Relaxed structures: Ia-3 La2O3(110) on Fm-3m NaBr(110)

1 cell of La2O3(110) on 4 of NaBr(110), with [1-11] along [1-1-1]; the film is strained by +3.9% and +3.9% in the plane and −3.4% along its normal. The learned potential PET-MAD placed the film on the substrate, for up to three pairs of terminations. DFT then relaxed up to 6 Å on each side of the interface, with the rest of the substrate held and the rest of the film rigid, and the same atoms of each slab alone.

The interface (36 Br, 40 La, 36 Na and 60 O atoms), relaxed in r2SCAN+rVV10:
172
Lattice="8.3299 5.8901 0 -8.3299 5.8901 0 0 0 50.4" pbc="T T F"
Br -4.158 2.943 6.982
Br 0.007 2.943 6.982
Br -4.158 8.834 6.982
Br 0.007 8.834 6.982
Na -4.169 5.89 7.211
Na -0.004 5.89 7.211
Na 4.161 5.89 7.211
Na 8.326 5.89 7.211
Na -2.075 2.946 9.014
Na 2.09 2.946 9.014
Na -2.075 8.836 9.014
Na 2.09 8.836 9.014
Br -6.249 5.889 9.143
Br -2.084 5.889 9.143
Br 2.081 5.889 9.143
Br 6.246 5.889 9.143
Br -4.164 2.944 11.175
Br 0.001 2.944 11.175
Na -4.168 5.889 11.226
Na -0.003 5.889 11.226
Na 4.162 5.889 11.226
Na 8.327 5.889 11.226
Br -4.164 8.834 11.175
Br 0.001 8.834 11.175
Na -2.082 2.945 13.279
Na 2.082 2.945 13.279
Br -6.247 5.89 13.279
Br -2.083 5.89 13.279
Br 2.083 5.89 13.279
Br 6.247 5.89 13.279
Na -2.083 8.835 13.279
Na 2.083 8.835 13.279
Na 0 0 15.361
Br -4.165 2.945 15.361
Br 0 2.945 15.361
Br 4.165 2.945 15.361
Na -4.165 5.89 15.361
Na 0 5.89 15.361
Na 4.165 5.89 15.361
Br 0 8.835 15.361
Na -2.082 2.945 17.444
Na 2.082 2.945 17.444
Br -6.247 5.89 17.444
Br -2.083 5.89 17.444
Br 2.083 5.89 17.444
Br 6.247 5.89 17.444
Na -2.083 8.835 17.444
Na 2.083 8.835 17.444
Br 0.031 2.934 19.512
Br 4.135 2.931 19.514
Br -4.151 2.951 19.461
Na 4.159 5.892 19.535
Br -0.001 8.836 19.468
Na -8.289 5.885 19.57
Na -4.187 5.882 19.595
Na -0.013 5.887 19.557
Na -2.014 2.929 21.526
Na -2.136 8.803 21.503
Na 2.106 8.842 21.474
Na 2.091 2.939 21.641
Br 6.279 5.858 21.617
Br -2.115 5.875 21.701
Br 2.067 5.867 21.655
Br -6.229 5.909 21.865
Br -0.012 8.732 23.372
Br 4.203 8.739 23.375
Na 4.188 5.807 23.638
Br -0.001 3.003 23.661
Br -4.106 8.872 23.699
Na -0.032 5.757 23.777
Na -0.153 11.657 23.831
Na -4.007 5.636 24.01
O 4.151 6.329 25.802
O -0.157 0.792 25.908
La -1.763 7.985 25.942
O -0.213 6.335 26.003
La 2.042 1.702 26.057
O -3.952 6.677 26.081
La 2.065 7.757 26.052
La -2.482 2.05 26.207
O -4.567 3.266 26.524
O 0.273 9.172 26.508
O 2.107 3.476 27.462
O -2.364 9.377 27.651
La -0.294 11.009 27.693
O -1.948 3.846 27.759
La -4.145 5.068 27.849
La 4.081 5.065 27.789
La 0.188 5.02 28.016
O -6.385 6.335 27.97
O 2.157 6.573 28.082
O 5.986 6.635 28.123
La 2.319 2.159 29.659
O -4.449 3.426 29.729
O -0.025 9.732 29.727
La -2.169 2.533 29.831
O -3.911 6.636 29.836
O -0.409 6.59 29.8
La -2.151 8.36 29.852
O 0.197 3.454 29.969
O 4.014 3.84 29.96
La 1.733 8.055 29.991
La -4.518 5.063 31.547
O 6.286 6.622 31.464
O -6.495 6.663 31.547
O 2.154 6.304 31.651
La -0.076 5.099 31.753
La -0.075 10.99 31.752
O -2.316 3.9 31.856
La 4.369 5.142 31.96
O -1.99 9.429 31.956
O 1.882 9.471 32.041
La -1.889 2.152 33.485
O -4.188 6.365 33.534
O -0.322 6.756 33.523
La 2.001 1.83 33.685
O 0.229 3.583 33.657
O 3.776 3.589 33.719
La 1.994 7.668 33.688
O -0.13 0.469 33.844
O 4.332 6.76 33.849
La -2.435 8.037 33.889
O 2.123 9.469 35.334
O -2.327 3.539 35.419
La -0.352 5.129 35.418
O -2.011 9.792 35.522
La -4.241 5.102 35.621
La 4.089 5.108 35.624
O 1.85 6.303 35.726
O -6.153 6.66 35.827
La 0.202 10.963 35.829
O -2.278 6.623 35.909
O 3.842 3.449 37.395
O -0.023 3.837 37.404
La 2.28 8.059 37.357
O 4.395 6.616 37.53
O -0.383 0.724 37.592
La -2.157 2.483 37.561
La -2.153 8.428 37.555
O -4.302 3.844 37.715
O 0.168 9.335 37.72
La 1.735 2.16 37.759
O -2.069 6.633 39.191
La 3.798 5.066 39.276
O 1.83 6.659 39.26
O -6.161 6.314 39.399
La -0.061 5.101 39.456
O -2.302 9.818 39.544
La -0.067 10.998 39.464
La -3.935 5.177 39.631
O -1.997 3.569 39.679
O 1.874 3.568 39.743
O 4.13 6.427 41.244
La -1.892 8.12 41.238
O -0.324 0.862 41.293
O 0.181 9.476 41.347
La 1.989 7.759 41.423
La 1.983 1.78 41.526
O -4.526 3.662 41.536
O -0.088 6.365 41.545
O -3.994 6.708 41.647
La -2.359 2.289 41.77
O 1.931 3.705 42.878
O -2.419 9.624 42.895
O -1.995 4.199 43.15
La -0.456 11.103 43.051
La -4.268 5.134 43.219
La 4.135 5.251 43.217
O -6.428 5.896 43.242
La 0.303 5.121 43.403
O 2.112 6.596 43.42
O 6.025 6.569 43.483

The strained slab of Ia-3 La2O3(110) alone (40 La and 60 O atoms), relaxed in r2SCAN+rVV10:
100
Lattice="8.3299 5.8901 0 -8.3299 5.8901 0 0 0 30.72" pbc="T T F"
O 4.058 6.359 6.541
La -1.781 7.971 6.604
O -0.239 1.15 6.684
La 2.011 1.693 6.766
La 2.04 7.688 6.784
O 0.184 9.294 6.771
La -2.529 2.002 6.916
O -0.245 6.436 6.928
O -3.982 6.965 6.881
O -4.613 3.315 7.032
O 2.096 3.488 8.158
La -0.324 11.002 8.238
O -2.303 9.397 8.32
La -4.145 5.077 8.449
O -2 3.85 8.453
La 4.062 5.038 8.48
O -6.414 6.284 8.599
La 0.166 4.995 8.741
O 2.163 6.582 8.812
O 5.959 6.596 8.81
La 2.324 2.125 10.325
O -0.006 9.754 10.311
O -4.463 3.44 10.353
La -2.177 2.522 10.503
O -3.922 6.617 10.483
O -0.414 6.589 10.517
La -2.144 8.351 10.503
O 4.01 3.803 10.635
O 0.186 3.415 10.659
La 1.736 8.054 10.687
O 6.293 6.606 12.126
La -4.511 5.047 12.21
O -6.488 6.647 12.209
O 2.161 6.288 12.314
La -0.069 5.083 12.415
La -0.068 10.974 12.415
O -2.309 3.884 12.519
La 4.375 5.126 12.622
O -1.983 9.413 12.618
O 1.889 9.455 12.704
La -1.882 2.136 14.147
O -4.181 6.349 14.197
O -0.315 6.74 14.185
La 2.008 1.814 14.348
O 0.236 3.567 14.32
O 3.783 3.573 14.382
La 2.001 7.652 14.351
O -0.123 0.453 14.506
O 4.339 6.744 14.511
La -2.428 8.021 14.551
O 2.13 9.453 15.996
O -2.32 3.523 16.082
La -0.345 5.113 16.081
O -2.004 9.776 16.184
La -4.234 5.086 16.284
La 4.096 5.092 16.287
O 1.857 6.287 16.389
O -6.146 6.644 16.49
La 0.209 10.947 16.491
O -2.271 6.607 16.572
La 2.287 8.043 18.02
O 3.849 3.433 18.058
O -0.016 3.821 18.067
La -2.15 2.467 18.224
O 4.402 6.6 18.192
La -2.146 8.412 18.218
O -0.376 0.708 18.255
La 1.742 2.144 18.421
O -4.295 3.828 18.377
O 0.175 9.319 18.383
La 3.805 5.051 19.939
O -2.062 6.617 19.854
O 1.837 6.643 19.922
La -0.055 5.085 20.119
O -6.154 6.298 20.062
La -0.06 10.982 20.126
O -2.295 9.802 20.206
O -1.99 3.553 20.342
La -3.929 5.161 20.294
O 1.881 3.552 20.405
O 4.138 6.411 21.907
La -1.885 8.104 21.901
O -0.317 0.846 21.956
O 0.188 9.46 22.009
La 1.996 7.743 22.085
La 1.99 1.764 22.189
O -4.519 3.646 22.199
O -0.081 6.349 22.208
O -3.987 6.692 22.309
La -2.352 2.273 22.432
O 1.938 3.689 23.541
O -2.412 9.608 23.558
La -0.449 11.087 23.713
O -1.988 4.183 23.812
La -4.261 5.118 23.881
La 4.142 5.235 23.879
O -6.421 5.88 23.905
La 0.31 5.105 24.066
O 2.119 6.58 24.082
O 6.032 6.553 24.146

The interface (36 Br, 40 La, 36 Na and 60 O atoms), relaxed in r2SCAN+rVV10:
172
Lattice="8.3299 5.8901 0 -8.3299 5.8901 0 0 0 50.4" pbc="T T F"
Br -4.158 2.943 6.891
Br 0.007 2.943 6.891
Br -4.158 8.834 6.891
Br 0.007 8.834 6.891
Na -4.169 5.89 7.119
Na -0.004 5.89 7.119
Na 4.161 5.89 7.119
Na 8.326 5.89 7.119
Na -2.075 2.946 8.923
Na 2.09 2.946 8.923
Na -2.075 8.836 8.923
Na 2.09 8.836 8.923
Br -6.249 5.889 9.051
Br -2.084 5.889 9.051
Br 2.081 5.889 9.051
Br 6.246 5.889 9.051
Br -4.164 2.944 11.084
Br 0.001 2.944 11.084
Na -4.168 5.889 11.135
Na -0.003 5.889 11.135
Na 4.162 5.889 11.135
Na 8.327 5.889 11.135
Br -4.164 8.834 11.084
Br 0.001 8.834 11.084
Na -2.082 2.945 13.187
Na 2.082 2.945 13.187
Br -6.247 5.89 13.187
Br -2.083 5.89 13.187
Br 2.083 5.89 13.187
Br 6.247 5.89 13.187
Na -2.083 8.835 13.187
Na 2.083 8.835 13.187
Na 0 0 15.27
Br -4.165 2.945 15.27
Br 0 2.945 15.27
Br 4.165 2.945 15.27
Na -4.165 5.89 15.27
Na 0 5.89 15.27
Na 4.165 5.89 15.27
Br 0 8.835 15.27
Na -2.082 2.945 17.352
Na 2.082 2.945 17.352
Br -6.247 5.89 17.352
Br -2.083 5.89 17.352
Br 2.083 5.89 17.352
Br 6.247 5.89 17.352
Na -2.083 8.835 17.352
Na 2.083 8.835 17.352
Br 0.001 2.939 19.429
Br -4.163 2.965 19.387
Br 4.155 2.974 19.406
Na -4.207 5.914 19.435
Na 0.017 5.889 19.437
Br -0.022 8.834 19.401
Na 4.216 5.92 19.473
Na 8.312 5.88 19.504
Na 2.073 8.864 21.431
Na -2.095 2.965 21.461
Na 2.095 2.968 21.493
Br -2.162 5.912 21.497
Br 2.198 5.9 21.547
Na -2.172 8.882 21.492
Br -6.277 5.917 21.61
Br 6.276 5.933 21.721
Na 0.016 6.17 23.261
Br 4.134 8.727 23.413
Br -0.058 8.905 23.372
Br -0.012 3.342 23.524
Br -4.246 8.649 23.572
Na -4.173 5.817 23.728
Na 0.113 0.188 23.838
Na 4.348 5.78 24.071
O -4.07 5.185 25.894
O 0.306 11.051 25.874
La -2.285 3.539 26.075
O 4.423 4.685 26.114
La 2.21 3.583 26.243
La 2.224 9.574 26.177
La -1.554 9.59 26.358
O -0.072 2.634 26.612
O 0.43 8.165 26.616
O 4.323 8.161 26.697
La 0.395 0.707 27.794
O 1.97 5.207 27.797
O 2.577 2.146 27.922
O -1.905 4.905 27.877
La -3.966 6.242 27.993
La 4.311 6.155 27.972
O 6.661 5.218 28.147
O -2.201 8.011 28.06
O -6.09 4.887 28.157
La -0.112 6.607 28.239
O 0.016 2.039 29.821
La 1.933 3.651 29.817
O 4.467 7.965 29.753
O 0.306 8.312 29.921
La -1.929 3.581 29.985
La -1.929 9.494 29.999
O 4.154 4.804 30.066
O -3.818 5.163 30.182
La 2.554 9.457 30.18
O 0.076 5.128 30.263
La 4.608 6.558 31.72
O 2.304 2.335 31.767
O -2.161 7.837 31.758
La 0.17 0.981 31.923
O 6.723 5.114 31.892
La 0.174 6.926 31.918
O -6.385 5.112 31.954
O -1.974 2.342 32.077
La -4.267 6.548 32.121
O 2.495 7.833 32.082
O 0.284 5.12 33.568
O 4.163 5.162 33.651
La -2.19 9.451 33.652
O -3.848 4.802 33.756
La 2.252 3.598 33.856
La 2.252 9.488 33.857
O 0.012 8.289 33.961
O 0.338 2.037 34.06
La -1.634 3.64 34.064
O -4.12 7.969 34.146
O 6.47 4.863 35.639
O -6.324 5.254 35.627
La 0.439 6.54 35.589
O -2.226 2.087 35.824
La -4.008 6.166 35.792
La 4.329 6.218 35.789
O 2.557 7.971 35.762
O 2.197 4.858 35.948
La -0.108 0.645 35.993
O -1.67 5.258 35.953
O -3.879 7.967 37.438
O 0.001 7.927 37.523
La 1.975 9.517 37.523
O 0.317 2.4 37.626
La -1.913 3.606 37.728
La -1.914 9.49 37.726
O -4.152 4.801 37.831
La 2.529 3.571 37.933
O 4.504 5.159 37.931
O 0.049 11.011 38.014
La -3.725 6.574 39.446
O -2.172 1.934 39.48
O 2.329 8.203 39.502
La 0.202 1.035 39.624
O -1.585 5.118 39.597
O 1.945 5.136 39.641
La 0.158 6.856 39.628
O 2.479 1.964 39.784
La 4.033 6.535 39.793
O -1.972 8.262 39.817
O -4.138 5.106 41.317
O 0.386 10.999 41.313
La -2.137 3.527 41.393
O 4.426 4.818 41.528
O 0.013 2.351 41.674
La 2.157 3.597 41.687
La 2.281 9.45 41.65
O 0.315 7.903 41.806
La -1.672 9.512 41.883
O 4.257 7.892 41.986
O -5.702 7.741 43.099
La 0.536 0.517 43.207
O -1.714 4.963 43.171
O 2.012 5.488 43.276
La -4.028 6.224 43.335
La 4.343 6.115 43.39
O -2.17 7.832 43.357
O 6.583 5.559 43.466
O -6.038 4.871 43.568
La -0.192 6.508 43.552

The strained slab of Ia-3 La2O3(110) alone (40 La and 60 O atoms), relaxed in r2SCAN+rVV10:
100
Lattice="8.3299 5.8901 0 -8.3299 5.8901 0 0 0 30.72" pbc="T T F"
O 0.315 10.951 6.541
O -4.111 5.124 6.606
La -2.312 3.62 6.666
La 2.258 3.636 6.837
O 4.442 4.38 6.82
O -0.022 2.723 6.93
La 2.204 9.635 6.852
La -1.544 9.601 6.986
O 0.404 8.116 7.123
O 4.379 8.12 7.167
La 0.375 0.775 8.273
O 2.006 5.233 8.392
O 2.518 2.158 8.516
O -1.906 4.89 8.493
La 4.337 6.15 8.524
La -3.984 6.271 8.619
O 6.655 5.265 8.735
O -2.179 7.99 8.702
O -6.139 4.944 8.805
La -0.109 6.617 8.81
O 4.452 7.962 10.3
O -0.011 2.055 10.364
La 1.931 3.66 10.4
O 0.316 8.32 10.495
La -1.936 3.595 10.587
O 4.163 4.817 10.647
La -1.929 9.509 10.586
O -3.83 5.17 10.78
La 2.536 9.467 10.777
O 0.078 5.136 10.852
O 2.292 2.343 12.346
La 4.596 6.565 12.299
O -2.173 7.845 12.337
La 0.158 0.989 12.503
O -6.397 5.12 12.534
O 6.711 5.122 12.472
La 0.162 6.934 12.497
O -1.986 2.35 12.656
La -4.279 6.556 12.7
O 2.483 7.841 12.662
O 0.272 5.128 14.147
O 4.151 5.169 14.23
La -2.202 9.459 14.231
O -3.861 4.81 14.335
La 2.24 3.606 14.436
La 2.24 9.495 14.436
O 0 8.296 14.54
O 0.326 2.045 14.639
La -1.646 3.648 14.643
O -4.132 7.977 14.725
O 6.458 4.871 16.218
O -6.336 5.261 16.206
La 0.427 6.548 16.168
O 2.545 7.979 16.341
O -2.238 2.095 16.403
La -4.02 6.174 16.372
La 4.317 6.226 16.369
O 2.185 4.866 16.527
O -1.682 5.266 16.532
La -0.12 0.653 16.572
O -3.891 7.975 18.017
O -0.011 7.935 18.103
La 1.963 9.525 18.102
O 0.305 2.407 18.205
La -1.925 3.614 18.308
La -1.926 9.498 18.305
O -4.164 4.809 18.41
La 2.517 3.579 18.512
O 4.492 5.167 18.511
O 0.037 11.019 18.593
La -3.737 6.582 20.025
O -2.184 1.942 20.059
O 2.317 8.211 20.081
La 0.19 1.043 20.203
O -1.597 5.126 20.177
O 1.933 5.144 20.221
La 0.146 6.864 20.207
O 2.467 1.972 20.364
La 4.021 6.543 20.372
O -1.984 8.27 20.396
O -4.151 5.114 21.896
O 0.374 11.007 21.892
La -2.149 3.535 21.972
O 4.414 4.826 22.107
La 2.269 9.457 22.229
O 0.001 2.359 22.253
La 2.145 3.605 22.266
O 0.303 7.911 22.385
La -1.684 9.52 22.462
O 4.245 7.9 22.565
O 2.616 1.859 23.678
O -1.726 4.971 23.75
La 0.524 0.525 23.786
O 2 5.496 23.855
La -4.04 6.232 23.914
O -2.182 7.84 23.936
O 6.571 5.567 24.046
La 4.331 6.123 23.969
O -6.05 4.879 24.147
La -0.204 6.516 24.131
